Relaxed structures: P-62m Pd2Si(10-10) on Fm-3m Cu(110)

2 cells of Pd2Si(10-10) on 5 of Cu(110), with [0001] along [001]; the film is strained by +2.2% and −2.4% in the plane and +0.3% along its normal. The learned potential PET-MAD placed the film on the substrate, for up to three pairs of terminations. DFT then relaxed up to 6 Å on each side of the interface, with the rest of the substrate held and the rest of the film rigid, and the same atoms of each slab alone.

The interface (50 Cu, 36 Pd and 18 Si atoms), relaxed in r2SCAN+rVV10:
104
Lattice="0 3.5694 0 -12.6197 0 0 0 0 40.96" pbc="T T F"
Cu -11.354 1.783 6.594
Cu -8.83 1.783 6.594
Cu -6.306 1.783 6.594
Cu -3.782 1.783 6.594
Cu -1.258 1.783 6.594
Cu -12.616 3.568 7.729
Cu -10.092 3.568 7.729
Cu -7.568 3.568 7.729
Cu -5.044 3.568 7.729
Cu -2.52 3.568 7.729
Cu -11.353 1.785 9.027
Cu -8.829 1.785 9.027
Cu -6.305 1.785 9.027
Cu -3.781 1.785 9.027
Cu -1.257 1.785 9.027
Cu -12.618 0 10.262
Cu -10.094 0 10.262
Cu -7.57 0 10.262
Cu -5.046 0 10.262
Cu -2.523 0 10.262
Cu -11.358 1.785 11.5
Cu -8.834 1.785 11.5
Cu -6.31 1.785 11.5
Cu -3.786 1.785 11.5
Cu -1.262 1.785 11.5
Cu -7.577 0 12.749
Cu -0.001 0 12.748
Cu -10.092 0 12.778
Cu -5.045 0 12.76
Cu -2.526 0 12.763
Cu -11.34 1.785 14.008
Cu -8.838 1.785 14.039
Cu -6.314 1.785 13.988
Cu -3.784 1.785 14.029
Cu -1.271 1.785 14.005
Cu -12.616 0 15.21
Cu -7.593 0 15.236
Cu -10.074 0 15.322
Cu -5.045 0 15.258
Cu -2.532 0 15.288
Cu -11.358 1.785 16.503
Cu -6.284 1.785 16.457
Cu -1.288 1.785 16.51
Cu -8.857 1.785 16.649
Cu -3.78 1.785 16.567
Cu -7.479 0 17.636
Cu -0.112 0.001 17.617
Cu -4.952 0 17.793
Cu -2.554 3.569 17.832
Cu -10.14 0.001 17.939
Pd -11.867 1.786 19.105
Pd -6.12 1.786 19.123
Si -3.664 1.783 19.194
Si -9.579 1.786 19.461
Pd -8.054 0.001 20.002
Pd -1.262 0.002 20
Pd -5.016 0.002 21.004
Pd -11.17 0.001 21.107
Si -0.35 1.786 21.325
Si -6.717 1.786 21.437
Pd -2.834 1.786 21.498
Pd -9.064 1.786 21.846
Si -3.538 0.002 23.124
Pd -1.127 0.001 23.06
Pd -5.165 1.787 23.231
Si -9.88 0.001 23.262
Pd -7.347 0.002 23.289
Pd -11.558 1.786 23.264
Pd -9.03 1.785 24.695
Pd -2.72 1.785 24.695
Si -6.692 1.788 25.097
Si -0.382 1.788 25.097
Pd -11.128 0.003 25.423
Pd -4.818 0.003 25.423
Pd -7.976 0.003 26.627
Pd -1.666 0.003 26.627
Si -9.847 1.786 26.953
Si -3.537 1.786 26.953
Pd -12.187 1.786 27.353
Pd -5.877 1.786 27.353
Si -6.703 0 28.834
Si -0.393 0 28.834
Pd -8.365 1.78 28.834
Pd -2.055 1.78 28.834
Pd -10.521 3.56 28.832
Pd -4.211 3.56 28.832
Pd -12.195 1.782 30.326
Pd -5.885 1.782 30.326
Si -9.84 1.788 30.695
Si -3.53 1.788 30.695
Pd -8.024 3.567 30.989
Pd -1.714 3.567 30.989
Pd -11.037 3.567 32.191
Pd -4.727 3.567 32.191
Si -6.575 1.786 32.606
Si -0.266 1.786 32.606
Pd -8.96 1.783 32.945
Pd -2.651 1.783 32.945
Pd -7.209 0.001 34.087
Pd -0.899 0.001 34.087
Si -9.719 3.568 34.367
Si -3.409 3.568 34.367
Pd -11.311 1.784 34.46
Pd -5.002 1.784 34.46

The strained slab of P-62m Pd2Si(10-10) alone (36 Pd and 18 Si atoms), relaxed in r2SCAN+rVV10:
54
Lattice="0 3.5694 0 -12.6197 0 0 0 0 28.8" pbc="T T F"
Pd -12.325 1.786 6.77
Pd -6.016 1.785 6.769
Si -9.97 1.784 7.135
Si -3.661 1.787 7.134
Pd -2.013 0.002 7.308
Pd -8.323 3.567 7.309
Pd -11.133 0.002 8.616
Pd -4.823 0.002 8.615
Si -6.701 1.806 8.94
Si -0.391 1.79 8.94
Pd -9.014 1.785 9.37
Pd -2.705 1.786 9.37
Si -9.849 0.001 10.82
Pd -7.349 0.002 10.813
Si -3.539 0.002 10.819
Pd -1.039 0.002 10.81
Pd -11.51 1.786 10.816
Pd -5.2 1.787 10.815
Pd -9.018 1.786 12.287
Pd -2.708 1.786 12.287
Si -6.68 1.788 12.689
Si -0.37 1.788 12.689
Pd -11.116 0.003 13.015
Pd -4.806 0.003 13.015
Pd -7.964 0.003 14.218
Pd -1.654 0.003 14.218
Si -9.835 1.787 14.545
Si -3.525 1.787 14.545
Pd -12.175 1.786 14.944
Pd -5.865 1.786 14.944
Si -6.691 0 16.426
Si -0.381 0 16.426
Pd -8.353 1.781 16.426
Pd -2.043 1.781 16.426
Pd -10.509 3.56 16.424
Pd -4.199 3.56 16.424
Pd -12.183 1.782 17.918
Pd -5.873 1.782 17.918
Si -9.828 1.789 18.287
Si -3.518 1.789 18.287
Pd -8.012 3.567 18.58
Pd -1.702 3.567 18.58
Pd -11.025 3.567 19.783
Pd -4.715 3.567 19.783
Si -6.564 1.786 20.197
Si -0.254 1.786 20.197
Pd -8.949 1.783 20.537
Pd -2.639 1.783 20.537
Pd -7.197 0.001 21.678
Pd -0.887 0.001 21.678
Si -9.707 3.568 21.959
Si -3.397 3.568 21.959
Pd -11.3 1.784 22.052
Pd -4.99 1.784 22.052

The interface (50 Cu, 36 Pd and 18 Si atoms), relaxed in r2SCAN+rVV10:
104
Lattice="0 3.5694 0 -12.6197 0 0 0 0 43.2" pbc="T T F"
Cu -11.354 1.783 7.543
Cu -8.83 1.783 7.543
Cu -6.306 1.783 7.543
Cu -3.782 1.783 7.543
Cu -1.258 1.783 7.543
Cu -12.616 3.568 8.678
Cu -10.092 3.568 8.678
Cu -7.568 3.568 8.678
Cu -5.044 3.568 8.678
Cu -2.52 3.568 8.678
Cu -11.353 1.785 9.975
Cu -8.829 1.785 9.975
Cu -6.305 1.785 9.975
Cu -3.781 1.785 9.975
Cu -1.257 1.785 9.975
Cu -12.618 0 11.21
Cu -10.094 0 11.21
Cu -7.57 0 11.21
Cu -5.046 0 11.21
Cu -2.523 0 11.21
Cu -11.358 1.785 12.448
Cu -8.834 1.785 12.448
Cu -6.31 1.785 12.448
Cu -3.786 1.785 12.448
Cu -1.262 1.785 12.448
Cu -10.106 0 13.704
Cu -7.572 0 13.694
Cu -5.039 0 13.707
Cu -2.524 0 13.715
Cu -0.006 0 13.724
Cu -8.844 1.785 14.935
Cu -11.365 1.785 14.974
Cu -6.299 1.785 14.951
Cu -3.787 1.785 14.97
Cu -1.272 1.785 14.983
Cu -10.105 0 16.21
Cu -7.57 0 16.157
Cu -5.043 0 16.217
Cu -2.532 0 16.233
Cu -0.011 0 16.239
Cu -8.824 1.784 17.423
Cu -11.357 1.784 17.509
Cu -6.323 1.784 17.468
Cu -3.802 1.785 17.522
Cu -1.254 1.784 17.531
Cu -7.602 3.569 18.592
Cu -5.123 0 18.675
Cu -2.534 0 18.703
Cu -12.544 3.569 18.735
Cu -10.051 3.569 18.661
Pd -6.82 1.783 20.302
Pd -0.749 1.783 20.413
Si -8.65 3.568 20.645
Si -2.296 3.568 20.921
Pd -11.061 3.568 20.961
Pd -4.602 3.568 21.058
Pd -9.247 1.783 22.3
Si -11.707 1.783 22.462
Si -5.436 1.783 22.455
Pd -7.083 3.568 22.507
Pd -2.928 1.783 22.619
Pd -0.715 3.568 22.662
Pd -10.793 3.568 23.922
Pd -4.6 3.568 23.975
Si -8.508 3.567 24.4
Si -2.255 3.567 24.45
Pd -6.674 1.783 24.685
Pd -0.194 1.783 24.802
Pd -9.788 1.784 25.903
Pd -3.478 1.784 25.903
Si -11.659 3.567 26.23
Si -5.35 3.567 26.23
Pd -7.689 3.567 26.629
Pd -1.379 3.567 26.629
Pd -12.333 1.772 28.109
Si -8.515 1.781 28.11
Pd -6.024 1.772 28.109
Si -2.205 1.781 28.11
Pd -10.177 3.561 28.11
Pd -3.868 3.561 28.11
Pd -7.688 3.566 29.59
Pd -1.378 3.566 29.59
Si -11.659 3.569 29.992
Si -5.349 3.569 29.992
Pd -9.785 1.784 30.318
Pd -3.475 1.784 30.318
Pd -6.589 1.781 31.458
Pd -0.279 1.781 31.458
Si -8.539 0.005 31.8
Si -2.229 0.005 31.8
Pd -10.847 3.567 32.246
Pd -4.537 3.567 32.246
Pd -7.04 3.567 33.597
Pd -0.73 3.567 33.597
Si -11.708 1.783 33.767
Pd -9.256 1.782 33.787
Si -5.398 1.783 33.767
Pd -2.946 1.782 33.787
Pd -10.962 3.568 35.233
Pd -4.652 3.568 35.233
Si -8.593 3.568 35.482
Si -2.283 3.568 35.482
Pd -7.026 1.782 35.712
Pd -0.716 1.782 35.712

The strained slab of P-62m Pd2Si(10-10) alone (36 Pd and 18 Si atoms), relaxed in r2SCAN+rVV10:
54
Lattice="0 3.5694 0 -12.6197 0 0 0 0 28.8" pbc="T T F"
Pd -7.053 1.78 6.801
Pd -0.742 1.78 6.802
Si -8.622 3.565 7.037
Si -2.312 3.565 7.038
Pd -10.973 3.564 7.263
Pd -4.663 3.564 7.262
Si -11.724 1.78 8.723
Pd -9.261 1.779 8.709
Si -5.414 1.78 8.722
Pd -2.951 1.779 8.709
Pd -7.06 3.564 8.912
Pd -0.75 3.564 8.913
Pd -10.838 3.565 10.245
Pd -4.529 3.565 10.245
Si -2.227 0 10.721
Si -8.536 3.569 10.721
Pd -6.575 1.78 11.04
Pd -0.262 1.78 11.042
Pd -9.793 1.781 12.193
Pd -3.483 1.781 12.193
Si -11.664 3.565 12.52
Si -5.354 3.565 12.52
Pd -7.694 3.564 12.919
Pd -1.384 3.564 12.919
Pd -12.338 1.769 14.399
Si -8.52 1.778 14.4
Pd -6.028 1.769 14.399
Si -2.21 1.778 14.4
Pd -10.182 3.558 14.4
Pd -3.872 3.558 14.4
Pd -7.692 3.563 15.88
Pd -1.383 3.563 15.88
Si -11.664 3.566 16.282
Si -5.354 3.566 16.282
Pd -9.79 1.781 16.608
Pd -3.48 1.781 16.608
Pd -6.594 1.778 17.748
Pd -0.284 1.778 17.748
Si -8.543 0.002 18.09
Si -2.233 0.002 18.09
Pd -10.852 3.564 18.536
Pd -4.542 3.564 18.536
Pd -7.045 3.564 19.887
Pd -0.735 3.564 19.887
Si -11.713 1.78 20.057
Pd -9.261 1.78 20.078
Si -5.403 1.78 20.057
Pd -2.951 1.78 20.078
Pd -10.967 3.565 21.523
Pd -4.657 3.565 21.523
Si -8.598 3.565 21.772
Si -2.288 3.565 21.772
Pd -7.031 1.779 22.002
Pd -0.721 1.779 22.002

The interface (50 Cu, 36 Pd and 18 Si atoms), relaxed in r2SCAN+rVV10:
104
Lattice="0 3.5694 0 -12.6197 0 0 0 0 43.2" pbc="T T F"
Cu -11.354 1.783 7.43
Cu -8.83 1.783 7.43
Cu -6.306 1.783 7.43
Cu -3.782 1.783 7.43
Cu -1.258 1.783 7.43
Cu -12.616 3.568 8.565
Cu -10.092 3.568 8.565
Cu -7.568 3.568 8.565
Cu -5.044 3.568 8.565
Cu -2.52 3.568 8.565
Cu -11.353 1.785 9.863
Cu -8.829 1.785 9.863
Cu -6.305 1.785 9.863
Cu -3.781 1.785 9.863
Cu -1.257 1.785 9.863
Cu -12.618 0 11.098
Cu -10.094 0 11.098
Cu -7.57 0 11.098
Cu -5.046 0 11.098
Cu -2.523 0 11.098
Cu -11.358 1.785 12.336
Cu -8.834 1.785 12.336
Cu -6.31 1.785 12.336
Cu -3.786 1.785 12.336
Cu -1.262 1.785 12.336
Cu -10.082 0 13.573
Cu -7.557 0.001 13.606
Cu -5.043 0.001 13.62
Cu -2.521 0.001 13.6
Cu -0.001 0 13.589
Cu -11.342 1.785 14.819
Cu -8.803 1.786 14.831
Cu -1.255 1.786 14.843
Cu -6.298 1.786 14.887
Cu -3.775 1.786 14.866
Cu -10.068 0.001 16.033
Cu -12.594 0.001 16.072
Cu -7.542 0.002 16.142
Cu -5.033 0.002 16.143
Cu -2.505 0.002 16.113
Cu -11.337 1.787 17.319
Cu -8.815 1.787 17.339
Cu -3.759 1.787 17.402
Cu -1.206 1.786 17.355
Cu -6.275 1.787 17.47
Cu -10.103 0.003 18.455
Cu -12.553 0.002 18.552
Cu -7.605 0.002 18.605
Cu -4.984 0.004 18.636
Cu -2.406 0.002 18.564
Pd -11.268 1.789 20.2
Pd -5.102 1.79 20.459
Si -9.555 0.006 20.605
Si -3.455 0.006 20.588
Pd -0.933 0.006 20.832
Pd -7.155 0.006 21.04
Pd -2.65 1.791 22.029
Pd -8.976 1.791 22.095
Si -0.2 1.791 22.292
Si -6.522 1.791 22.482
Pd -11.132 0.006 22.57
Pd -4.697 0.006 22.756
Pd -1.53 0.006 23.916
Pd -7.847 0.006 23.97
Si -9.73 1.791 24.328
Si -3.376 1.792 24.297
Pd -12.046 1.791 24.622
Pd -5.713 1.791 24.696
Pd -10.362 0 26.144
Si -6.543 0.01 26.145
Pd -4.052 0 26.144
Si -0.233 0.01 26.145
Pd -8.206 1.79 26.145
Pd -1.896 1.79 26.145
Pd -12.026 1.795 27.625
Pd -5.716 1.795 27.625
Si -9.688 1.798 28.027
Si -3.378 1.798 28.027
Pd -7.814 0.012 28.353
Pd -1.504 0.012 28.353
Pd -10.971 0.013 29.556
Pd -4.661 0.013 29.556
Si -6.533 1.796 29.883
Si -0.223 1.796 29.883
Pd -8.873 1.796 30.282
Pd -2.563 1.796 30.282
Si -9.701 0.013 31.732
Pd -7.178 0.012 31.688
Si -3.391 0.013 31.732
Pd -0.868 0.012 31.688
Pd -11.361 1.798 31.785
Pd -5.051 1.798 31.785
Pd -8.822 1.796 33.155
Pd -2.512 1.796 33.155
Si -6.513 1.809 33.679
Si -0.203 1.809 33.679
Pd -10.889 0.014 33.982
Pd -4.579 0.014 33.982
Pd -7.987 0.008 35.137
Pd -1.677 0.008 35.137
Si -9.716 1.799 35.398
Si -3.406 1.799 35.398
Pd -12.07 1.795 35.835
Pd -5.76 1.795 35.835

The strained slab of P-62m Pd2Si(10-10) alone (36 Pd and 18 Si atoms), relaxed in r2SCAN+rVV10:
54
Lattice="0 3.5694 0 -12.6197 0 0 0 0 28.8" pbc="T T F"
Pd -11.137 1.795 6.702
Pd -4.827 1.795 6.702
Si -9.525 0.011 6.829
Si -3.215 0.01 6.828
Pd -7.049 0.011 7.136
Pd -0.74 0.011 7.136
Pd -8.802 1.795 8.247
Pd -2.493 1.795 8.247
Si -6.388 1.795 8.589
Si -0.078 1.795 8.589
Pd -10.853 0.011 8.979
Pd -4.543 0.011 8.979
Pd -7.835 0.01 10.197
Pd -1.526 0.01 10.197
Si -9.661 1.795 10.51
Si -3.351 1.795 10.51
Pd -12.01 1.795 10.873
Pd -5.7 1.795 10.873
Pd -10.334 0.004 12.366
Si -6.516 0.013 12.368
Pd -4.024 0.004 12.366
Si -0.206 0.013 12.368
Pd -8.178 1.794 12.368
Pd -1.868 1.794 12.368
Pd -11.998 1.799 13.847
Pd -5.689 1.799 13.847
Si -9.66 1.801 14.249
Si -3.35 1.801 14.249
Pd -7.786 0.016 14.575
Pd -1.476 0.016 14.575
Pd -10.944 0.016 15.779
Pd -4.634 0.016 15.779
Si -6.505 1.8 16.105
Si -0.196 1.8 16.105
Pd -8.845 1.8 16.505
Pd -2.535 1.8 16.505
Pd -7.15 0.015 17.911
Pd -0.841 0.015 17.911
Si -9.674 0.016 17.954
Si -3.364 0.016 17.954
Pd -11.333 1.802 18.007
Pd -5.023 1.802 18.007
Pd -8.794 1.8 19.377
Pd -2.484 1.8 19.377
Si -6.485 1.812 19.901
Si -0.176 1.812 19.901
Pd -10.862 0.017 20.204
Pd -4.552 0.017 20.204
Pd -7.959 0.011 21.36
Pd -1.649 0.011 21.36
Si -9.689 1.803 21.62
Si -3.379 1.803 21.62
Pd -12.043 1.798 22.058
Pd -5.733 1.798 22.058
